Relaxed crystal structures

Cd3TeO6 (P21/c), relaxed in r2SCAN+rVV10:
{"group": "P2_1/n", "cell": {"a": 5.488, "b": 5.649, "c": 8.004, "beta": 90.03}, "sites": [["Te", "2a", 0, 0, 0], ["Cd", "2d", 0, 0, 0.5], ["Cd", "4e", 0.5134, 0.9513, 0.2427], ["O", "4e", 0.1209, 0.071, 0.2232], ["O", "4e", 0.7111, 0.1768, 0.0518], ["O", "4e", 0.1661, 0.2799, 0.92]]}

MgCd2TeO6 (P21/c), relaxed in r2SCAN+rVV10:
{"group": "P2_1/n", "cell": {"a": 5.367, "b": 5.483, "c": 7.724, "beta": 90.22}, "sites": [["Te", "2a", 0, 0, 0], ["Mg", "2d", 0, 0, 0.5], ["Cd", "4e", 0.5125, 0.9555, 0.2474], ["O", "4e", 0.1044, 0.0417, 0.2384], ["O", "4e", 0.7112, 0.1951, 0.0508], ["O", "4e", 0.1882, 0.2869, 0.9406]]}

Cd2ZnTeO6 (P21/c), relaxed in r2SCAN+rVV10:
{"group": "P2_1/n", "cell": {"a": 5.372, "b": 5.484, "c": 7.777, "beta": 90.35}, "sites": [["Te", "2a", 0, 0, 0], ["Zn", "2d", 0, 0, 0.5], ["Cd", "4e", 0.514, 0.9534, 0.2466], ["O", "4e", 0.1083, 0.0453, 0.2364], ["O", "4e", 0.71, 0.1945, 0.0521], ["O", "4e", 0.1865, 0.2872, 0.9375]]}

Cd2ZnTeO6 (I41/acd), relaxed in r2SCAN+rVV10:
{"group": "I4_1/acd", "origin": 2, "cell": {"a": 12.541, "c": 12.752}, "sites": [["Cd", "16e", 0.3749, 0, 0.25], ["Cd", "8b", 0, 0.25, 0.125], ["Cd", "8a", 0, 0.25, 0.375], ["Zn", "16e", 0.1256, 0, 0.25], ["Te", "16c", 0, 0, 0], ["O", "32g", 0.294, 0.7202, 0.1081], ["O", "32g", 0.1401, 0.5347, 0.0542], ["O", "32g", 0.4401, 0.3581, 0.0131]]}

Cd2ZnTeO6 (R3), relaxed in r2SCAN+rVV10:
{"group": "R3", "cell": {"a": 5.373, "c": 14.637}, "sites": [["Te", "3a", 0, 0, 0.158], ["Zn", "3a", 0, 0, 0.8538], ["Cd", "3a", 0, 0, 0.3723], ["Cd", "3a", 0, 0, 0.64], ["O", "9b", 0.2936, 0.0145, 0.24], ["O", "9b", 0.6592, 0.9443, 0.7555]]}

Cd2ZnTeO6 (P-1), relaxed in r2SCAN+rVV10:
{"group": "P-1", "cell": {"a": 6.436, "b": 6.049, "c": 6.548, "alpha": 91.26, "beta": 89.95, "gamma": 88.29}, "sites": [["Te", "1a", 0, 0, 0], ["Te", "1h", 0.5, 0.5, 0.5], ["Zn", "2i", 0.2712, 0.4521, 0.9731], ["Cd", "2i", 0.9455, 0.2528, 0.4342], ["Cd", "2i", 0.4418, 0.9549, 0.2438], ["O", "2i", 0.4564, 0.5528, 0.205], ["O", "2i", 0.2236, 0.4128, 0.5429], ["O", "2i", 0.5922, 0.1999, 0.4431], ["O", "2i", 0.279, 0.1182, 0.9637], ["O", "2i", 0.9173, 0.2984, 0.084], ["O", "2i", 0.0811, 0.9455, 0.2756]]}
